Relaxed structures: In0.375Ga0.625As0.8125Sb0.1875/Al0.375Ga0.625As0.5Sb0.5 on InP(001)

Each layer is strained to the substrate's lattice, and an alloy is one quasirandom cell.

A superlattice of the two layers (Al11As32Ga28In9Sb16), relaxed in r2SCAN:
96
Lattice="8.3226 0 0 0 8.3226 0 0 0 35.4177" pbc="T T T"
Ga 4.17 4.211 0.645
Ga 8.319 4.1 0.695
Ga 4.186 8.302 0.719
In 8.303 0.072 0.824
As 2.092 4.07 2.021
As 6.236 4.076 2.064
As 2.212 0.112 2.199
As 6.113 0.104 2.245
In 2.05 6.191 3.547
Ga 6.18 2.143 3.63
Ga 2.15 2.158 3.594
In 6.286 6.202 3.608
As 0.021 2.121 4.901
As 4.145 2.231 5.112
As 0.03 6.226 5.161
Sb 4.142 6.133 5.304
In 0.081 0.09 6.567
In 4.061 0.154 6.716
In 0.006 4.087 6.66
Ga 4.154 4.043 6.807
As 2.144 4.101 8.22
As 6.177 4.09 8.221
As 2.024 0.039 8.335
Sb 6.28 0.022 8.325
Ga 2.028 6.19 9.598
Ga 2.088 2.114 9.688
Ga 6.297 6.088 9.675
Ga 6.221 2.188 9.765
As 0.014 2.21 11.013
As 4.136 2.108 11.131
As 0.021 6.091 11.059
Sb 4.142 6.223 11.189
In 0.009 0.034 12.447
Ga 0.024 4.092 12.543
Ga 4.151 0.137 12.611
Ga 4.134 4.034 12.654
As 6.275 4.029 13.943
As 2.124 0.131 14.013
As 6.196 0.137 13.968
As 2.042 4.029 13.993
In 2.006 6.235 15.407
In 6.294 6.247 15.351
Ga 2.05 2.087 15.522
Ga 6.271 2.076 15.477
As 4.18 2.076 16.878
As 8.303 2.068 16.938
As 8.289 6.267 17.026
Sb 4.173 6.232 17.063
Ga 8.253 4.161 18.325
Al 8.308 0.012 18.383
Ga 4.169 0.129 18.413
Al 4.261 4.001 18.4
As 2.079 0.02 19.776
As 6.241 0.027 19.788
As 6.261 4.143 19.809
Sb 2.073 4.137 19.861
Al 6.265 2.075 21.166
Al 6.158 6.26 21.165
Al 2.051 1.931 21.296
Ga 2.172 6.37 21.283
As 4.206 6.294 22.7
Sb 8.297 6.29 22.743
Sb 8.278 2.027 22.84
Sb 4.197 2.058 22.785
Ga 4.166 4.302 24.169
Al 0.012 4.183 24.306
Ga 4.265 8.211 24.28
Ga 8.205 8.291 24.427
Sb 2.138 4.208 25.832
Sb 6.199 4.2 25.817
Sb 2.113 8.285 25.82
As 6.194 8.275 25.823
Ga 6.137 1.969 27.239
Ga 2.206 2.076 27.348
Ga 6.231 6.345 27.343
Ga 2.085 6.256 27.453
As 4.208 2.038 28.774
Sb 8.299 2.058 28.772
As 4.197 6.283 28.758
As 8.283 6.288 28.768
Al 4.277 4.18 30.052
Ga 8.204 4.287 30.188
Ga 4.169 8.297 30.195
Al 8.317 8.203 30.305
Sb 2.124 4.211 31.57
As 6.177 4.224 31.604
As 2.118 8.243 31.625
As 6.205 8.271 31.631
Al 6.207 2.092 32.88
Al 2.106 1.974 32.961
Al 6.112 6.246 33.086
Ga 2.215 6.302 33.178
Sb 8.296 2.126 34.434
Sb 4.182 2.067 34.544
Sb 8.309 6.202 34.577
As 4.192 6.278 34.674
